Relaxed structures: I-42d CuPN2(100) on F-43m CuI(111)A

2 cells of CuPN2(100) on 4 of CuI(111)A, with [011] along [10-1]; the film is strained by −4.4% and −4.9% in the plane and +4.8% along its normal. The learned potential PET-MAD placed the film on the substrate, for up to three pairs of terminations. DFT then relaxed up to 6 Å on each side of the interface, with the rest of the substrate held and the rest of the film rigid, and the same atoms of each slab alone.

The interface (60 Cu, 28 I, 64 N and 32 P atoms), relaxed in r2SCAN+rVV10:
184
Lattice="8.4643 0 0 -4.2321 7.3303 0 0 0 56" pbc="T T F"
I 0.008 2.386 7.041
I 4.242 2.436 7.083
I -2.156 6.129 7.053
I 2.171 6.13 7.055
Cu 4.243 0.012 7.953
Cu 2.15 3.647 7.957
Cu 6.337 3.645 7.96
Cu 0.01 4.877 8.022
Cu 0.01 0.001 8.083
I -0.001 0.001 10.639
I 4.23 0.011 10.593
I 2.123 3.66 10.591
I 6.338 3.66 10.592
Cu 2.116 1.222 11.437
Cu 6.348 1.222 11.437
Cu 0 4.887 11.437
Cu 4.232 4.887 11.437
I 2.116 1.222 14.029
I 6.348 1.222 14.029
I 0 4.887 14.029
I 4.232 4.887 14.029
Cu 0 2.443 14.893
Cu 4.232 2.443 14.893
Cu -2.116 6.109 14.893
Cu 2.116 6.109 14.893
I 0 2.443 17.484
I 4.232 2.443 17.484
I -2.116 6.109 17.484
I 2.116 6.109 17.484
Cu 0 0 18.348
Cu 4.232 0 18.348
Cu -2.116 3.665 18.348
Cu 2.116 3.665 18.348
I 0 0 20.94
I 4.232 0 20.94
I -2.116 3.665 20.94
I 2.116 3.665 20.94
Cu 2.116 1.222 21.804
Cu 6.348 1.222 21.804
Cu 0 4.887 21.804
Cu 4.232 4.887 21.804
I 2.17 1.182 24.349
I 6.369 1.154 24.42
I 0.011 4.887 24.365
I 4.206 4.862 24.428
Cu 0.062 2.412 25.091
Cu 4.278 2.39 25.249
Cu -2.1 6.061 25.228
Cu 2.096 6.013 25.429
I 0.072 2.538 27.657
I -2.171 6.26 27.783
I 3.98 2.664 27.867
I 1.927 6.474 27.964
Cu 6.277 3.685 28.238
Cu -0.238 6.448 29.643
Cu 1.66 2.819 29.755
P 0.369 0.108 30.171
Cu 4.1 1.608 30.189
Cu 2.066 5.276 30.166
P -1.6 3.72 30.307
N 1.467 1.166 30.731
N -0.428 4.765 30.71
N 4.736 6.152 31.275
N 4.018 0.084 31.355
N 6.917 2.448 31.37
N 1.992 3.802 31.352
Cu -1.927 5.635 31.519
N 4.444 3.006 31.689
N 2.292 6.68 31.69
Cu 0.123 1.726 32.097
Cu 2.432 0.677 32.375
P 3.125 3.519 32.439
Cu 0.418 4.313 32.414
P 0.954 7.172 32.432
P 5.778 2.6 32.501
P 3.652 6.272 32.463
N 5.528 1.194 33.297
N 3.45 4.882 33.294
N 8.28 0.066 33.615
N 2.683 2.404 33.605
N 6.165 3.704 33.645
N 0.543 6.053 33.602
N 0.192 3.035 33.989
N -1.93 6.724 33.99
Cu 2.092 5.394 34.737
Cu 6.735 0.69 34.793
Cu 4.211 1.726 34.754
P 1.549 2.606 34.766
P -1.162 3.492 34.763
Cu 4.64 4.369 34.795
P -0.588 6.272 34.76
P -3.275 7.16 34.761
N 1.249 1.22 35.561
N -0.86 4.881 35.559
N 4.074 0.036 35.931
N 6.898 2.396 35.932
N 1.958 3.701 35.931
N 4.782 6.061 35.932
N 4.428 3.048 36.342
N 2.312 6.713 36.342
Cu 2.518 0.709 37.104
Cu -0.007 1.725 37.104
P 5.782 2.608 37.111
P 3.074 3.489 37.111
Cu 0.402 4.375 37.104
Cu -2.123 5.39 37.104
P 3.666 6.273 37.111
P 0.958 7.154 37.111
N 5.484 1.216 37.883
N 3.368 4.881 37.883
N 8.306 0.036 38.263
N 2.666 2.396 38.263
N 6.19 3.701 38.263
N 0.55 6.061 38.263
N 0.196 3.048 38.674
N -1.92 6.713 38.674
Cu 6.75 0.709 39.435
Cu 4.225 1.725 39.436
P 1.55 2.608 39.443
P -1.158 3.489 39.442
Cu 4.634 4.375 39.435
Cu 2.109 5.39 39.436
P -0.566 6.273 39.443
P -3.274 7.154 39.442
N 1.252 1.216 40.215
N -0.864 4.881 40.215
N 4.074 0.036 40.595
N 6.898 2.396 40.595
N 1.958 3.701 40.595
N 4.782 6.061 40.595
N 4.428 3.048 41.005
N 2.312 6.713 41.005
Cu 2.518 0.709 41.767
Cu -0.007 1.725 41.767
P 5.782 2.608 41.774
P 3.074 3.489 41.774
Cu 0.402 4.375 41.767
Cu -2.123 5.39 41.767
P 3.666 6.273 41.774
P 0.958 7.154 41.774
N 5.484 1.216 42.547
N 3.368 4.881 42.547
N 8.306 0.036 42.927
N 2.666 2.396 42.927
N 6.19 3.701 42.927
N 0.55 6.061 42.927
N 0.194 3.043 43.289
N -1.922 6.709 43.289
Cu 4.203 1.72 44.12
P 1.544 2.623 44.112
P -1.134 3.506 44.11
Cu 2.087 5.386 44.12
P -0.572 6.288 44.112
P -3.251 7.171 44.11
Cu 6.738 0.677 44.168
Cu 4.622 4.342 44.168
N 1.295 1.224 44.84
N -0.821 4.889 44.84
N 4.055 0.061 45.207
N 6.911 2.395 45.236
N 1.939 3.726 45.207
N 4.795 6.06 45.236
N 4.345 2.968 45.661
N 2.228 6.633 45.661
Cu 0.085 1.728 46.323
Cu -2.031 5.393 46.323
P 5.747 2.622 46.452
P 2.977 3.469 46.454
P 3.631 6.287 46.452
P 0.861 7.134 46.454
N 5.509 1.197 47.219
N 3.393 4.862 47.219
N 8.362 0.061 47.496
N 2.283 2.463 47.528
N 6.246 3.726 47.496
N 0.167 6.128 47.528
Cu 1.843 0.537 47.908
Cu -0.273 4.202 47.908
Cu 7.198 1.456 48.282
Cu 5.081 5.121 48.282
P 1.525 3.151 48.916
P -0.591 6.816 48.916
N 0.029 2.616 49.002
N -2.087 6.281 49.002

The strained slab of I-42d CuPN2(100) alone (32 Cu, 64 N and 32 P atoms), relaxed in r2SCAN+rVV10:
128
Lattice="8.4643 0 0 -4.2321 7.3303 0 0 0 33.6" pbc="T T F"
N 1.742 1.151 7.232
N -0.374 4.816 7.231
P 0.505 0.135 7.307
P -1.611 3.8 7.307
Cu 3.362 1.72 7.947
Cu 1.244 5.385 7.948
Cu 0.505 2.201 8.308
Cu -1.611 5.866 8.308
N -1.404 2.744 8.66
N 1.882 3.658 8.713
N -3.52 6.41 8.66
N -0.234 7.322 8.712
N 4.44 3.022 8.999
N 2.324 6.687 8.999
P 5.866 2.686 9.755
P 3.091 3.534 9.767
P 3.75 6.351 9.755
P 0.975 7.199 9.767
Cu 2.481 0.645 9.887
Cu 0.366 4.311 9.888
N 5.61 1.253 10.554
N 3.494 4.918 10.554
N 8.288 0.058 11.002
N 2.709 2.423 10.991
N 6.172 3.724 11.002
N 0.593 6.089 10.992
N 0.191 3.037 11.395
N -1.925 6.702 11.395
Cu 6.74 0.714 12.1
Cu 4.296 1.733 12.055
P 1.544 2.612 12.132
P -1.156 3.504 12.125
Cu 4.624 4.379 12.101
Cu 2.18 5.398 12.055
P -0.572 6.277 12.132
P -3.272 7.17 12.125
N 1.268 1.226 12.943
N -0.848 4.891 12.943
N 4.085 0.048 13.298
N 6.909 2.408 13.298
N 1.969 3.713 13.298
N 4.793 6.073 13.298
N 4.439 3.06 13.709
N 2.323 6.725 13.709
Cu 2.529 0.721 14.47
Cu 0.004 1.737 14.471
P 5.793 2.62 14.478
P 3.086 3.501 14.477
Cu 0.413 4.387 14.47
Cu -2.112 5.402 14.471
P 3.677 6.285 14.478
P 0.969 7.167 14.477
N 5.495 1.228 15.25
N 3.379 4.893 15.25
N 8.317 0.048 15.63
N 2.677 2.408 15.63
N 6.201 3.713 15.63
N 0.561 6.073 15.63
N 0.207 3.06 16.04
N -1.909 6.725 16.04
Cu 6.761 0.721 16.802
Cu 4.236 1.737 16.802
P 1.561 2.62 16.809
P -1.147 3.501 16.809
Cu 4.646 4.387 16.802
Cu 2.12 5.402 16.802
P -0.555 6.285 16.809
P -3.263 7.167 16.809
N 1.263 1.228 17.582
N -0.853 4.893 17.582
N 4.085 0.048 17.962
N 6.909 2.408 17.962
N 1.969 3.713 17.962
N 4.793 6.073 17.962
N 4.439 3.06 18.372
N 2.323 6.725 18.372
Cu 2.529 0.721 19.134
Cu 0.004 1.737 19.134
P 5.793 2.62 19.141
P 3.086 3.501 19.141
Cu 0.413 4.387 19.134
Cu -2.112 5.402 19.134
P 3.677 6.285 19.141
P 0.969 7.167 19.141
N 5.495 1.228 19.913
N 3.379 4.893 19.913
N 8.317 0.048 20.293
N 2.677 2.408 20.294
N 6.201 3.713 20.293
N 0.561 6.073 20.294
N 0.205 3.055 20.656
N -1.911 6.721 20.656
Cu 6.749 0.689 21.534
Cu 4.215 1.732 21.487
P 1.556 2.635 21.479
P -1.123 3.518 21.477
Cu 4.633 4.354 21.534
Cu 2.099 5.397 21.487
P -0.561 6.3 21.479
P -3.239 7.183 21.477
N 1.306 1.236 22.207
N -0.81 4.901 22.207
N 4.066 0.073 22.574
N 6.922 2.407 22.602
N 1.95 3.738 22.574
N 4.806 6.072 22.602
N 4.356 2.98 23.027
N 2.24 6.645 23.027
Cu 0.096 1.74 23.69
Cu -2.02 5.405 23.69
P 5.759 2.634 23.818
P 2.988 3.481 23.82
P 3.643 6.299 23.818
P 0.872 7.146 23.82
N 5.52 1.209 24.586
N 3.404 4.874 24.586
N 8.373 0.073 24.863
N 2.294 2.475 24.895
N 6.257 3.738 24.863
N 0.178 6.14 24.895
Cu 1.854 0.549 25.275
Cu -0.262 4.214 25.275
Cu 7.209 1.468 25.649
Cu 5.093 5.133 25.649
P 1.536 3.163 26.283
P -0.58 6.828 26.283
N 0.04 2.628 26.369
N -2.076 6.293 26.369

The interface (60 Cu, 28 I, 64 N and 32 P atoms), relaxed in r2SCAN+rVV10:
184
Lattice="8.4643 0 0 -4.2321 7.3303 0 0 0 57.6" pbc="T T F"
I 4.236 2.362 7.014
I -2.043 6.137 7.026
I 2.057 6.149 7.015
Cu 0.008 7.326 8.057
Cu 2.944 4.139 8.273
Cu 5.535 4.125 8.278
Cu 4.237 6.387 8.274
I 0.004 0.03 10.64
I 4.235 -0.001 10.624
I -2.086 3.651 10.643
I 2.096 3.652 10.639
Cu 4.24 4.886 11.42
Cu 2.148 1.207 11.478
Cu 6.328 1.204 11.478
Cu 0.007 4.917 11.479
I 2.116 1.222 14.062
I 6.348 1.222 14.062
I 0 4.887 14.062
I 4.232 4.887 14.062
Cu 0 2.443 14.926
Cu 4.232 2.443 14.926
Cu -2.116 6.109 14.926
Cu 2.116 6.109 14.926
I 0 2.443 17.518
I 4.232 2.443 17.518
I -2.116 6.109 17.518
I 2.116 6.109 17.518
Cu 0 0 18.382
Cu 4.232 0 18.382
Cu -2.116 3.665 18.382
Cu 2.116 3.665 18.382
I 0 0 20.973
I 4.232 0 20.973
I -2.116 3.665 20.973
I 2.116 3.665 20.973
Cu 2.116 1.222 21.837
Cu 6.348 1.222 21.837
Cu 0 4.887 21.837
Cu 4.232 4.887 21.837
I 2.116 1.222 24.429
I 6.348 1.222 24.429
I 0 4.887 24.429
I 4.232 4.887 24.429
Cu 4.243 2.447 25.207
Cu 2.132 6.116 25.209
Cu -0.008 2.451 25.426
Cu -2.037 6.147 25.481
Cu -0.402 7.146 27.521
I 4.241 2.272 27.741
I 1.949 6.169 27.766
I -0.053 2.325 28.037
I -2.447 5.854 28.058
Cu 2.1 3.608 28.399
Cu -1.583 3.797 29.497
Cu 3.925 6.811 29.623
I 3.361 4.348 30.505
N 1.662 1.393 31.373
P 0.462 0.349 31.508
P -1.469 4.077 31.666
Cu 1.607 5.411 32.018
Cu 3.316 2.005 32.119
N -0.313 5.125 32.095
Cu 0.414 2.361 32.514
Cu -1.754 6.166 32.681
N -1.575 2.873 32.831
N -3.672 6.658 32.859
N 3.816 0.349 33.036
N 1.723 3.769 33.148
N 2.202 6.976 33.24
N 4.333 3.299 33.301
P 5.084 0.154 34
P 5.763 2.94 34.009
Cu 0.165 4.608 34.026
P 3.611 6.644 33.997
P 3.001 3.783 34.103
Cu 2.417 1.028 34.23
N 5.527 1.527 34.817
N 3.382 5.211 34.813
N 8.202 0.352 35.233
N 6.117 4.016 35.214
N 0.483 6.38 35.23
N 2.664 2.706 35.341
N 0.12 3.366 35.634
N -2.027 6.996 35.653
Cu 4.257 2.015 36.344
Cu 4.564 4.681 36.347
Cu 2.061 5.702 36.308
P 0.857 0.134 36.374
Cu 6.657 0.996 36.353
P 1.443 2.91 36.411
P -1.239 3.8 36.373
P -0.666 6.575 36.382
N 1.15 1.521 37.201
N -0.947 5.189 37.193
N 3.991 0.348 37.554
N 6.815 2.709 37.554
N 1.875 4.014 37.554
N 4.699 6.374 37.554
N 4.345 3.361 37.964
N 2.229 7.026 37.964
P 5.107 0.137 38.733
Cu 2.435 1.022 38.726
Cu -0.09 2.038 38.726
P 5.699 2.921 38.733
P 2.991 3.802 38.733
Cu 0.319 4.687 38.726
Cu -2.206 5.703 38.726
P 3.583 6.586 38.733
N 5.401 1.529 39.506
N 3.285 5.194 39.506
N 8.223 0.348 39.886
N 2.583 2.709 39.886
N 6.107 4.014 39.886
N 0.467 6.374 39.886
N 0.113 3.361 40.296
N -2.003 7.026 40.296
P 0.875 0.137 41.065
Cu 6.667 1.022 41.058
Cu 4.142 2.038 41.058
P 1.467 2.921 41.065
P -1.241 3.802 41.065
Cu 4.551 4.687 41.058
Cu 2.026 5.703 41.058
P -0.649 6.586 41.065
N 1.169 1.529 41.837
N -0.947 5.194 41.837
N 3.991 0.348 42.217
N 6.815 2.709 42.217
N 1.875 4.014 42.217
N 4.699 6.374 42.217
N 4.345 3.361 42.628
N 2.229 7.026 42.628
P 5.107 0.137 43.396
Cu 2.435 1.022 43.389
Cu -0.09 2.038 43.39
P 5.699 2.921 43.397
P 2.991 3.802 43.396
Cu 0.319 4.687 43.389
Cu -2.206 5.703 43.39
P 3.583 6.586 43.397
N 5.401 1.529 44.169
N 3.285 5.194 44.169
N 8.223 0.348 44.549
N 2.583 2.709 44.549
N 6.107 4.014 44.549
N 0.467 6.374 44.549
N 0.111 3.356 44.912
N -2.005 7.021 44.912
P 0.899 0.153 45.733
Cu 4.12 2.033 45.742
P 1.461 2.936 45.735
P -1.217 3.818 45.733
Cu 2.004 5.698 45.742
P -0.655 6.601 45.735
Cu 6.655 0.989 45.79
Cu 4.539 4.654 45.79
N 1.212 1.536 46.462
N -0.904 5.202 46.462
N 3.972 0.374 46.829
N 1.856 4.039 46.829
N 6.828 2.708 46.858
N 4.712 6.373 46.858
N 4.262 3.281 47.283
N 2.146 6.946 47.283
Cu 0.002 2.041 47.945
Cu -2.114 5.706 47.945
P 5.01 0.116 48.076
P 5.665 2.935 48.074
P 2.894 3.781 48.076
P 3.548 6.6 48.074
N 5.426 1.51 48.841
N 3.31 5.175 48.841
N -0.185 0.374 49.119
N -2.301 4.039 49.119
N 2.2 2.775 49.15
N 0.084 6.441 49.15
Cu 1.76 0.85 49.53
Cu -0.356 4.515 49.53
Cu 7.114 1.769 49.905
Cu 4.998 5.434 49.905
P 1.442 3.464 50.538
P -0.674 7.129 50.538
N -0.054 2.929 50.625
N -2.17 6.594 50.625
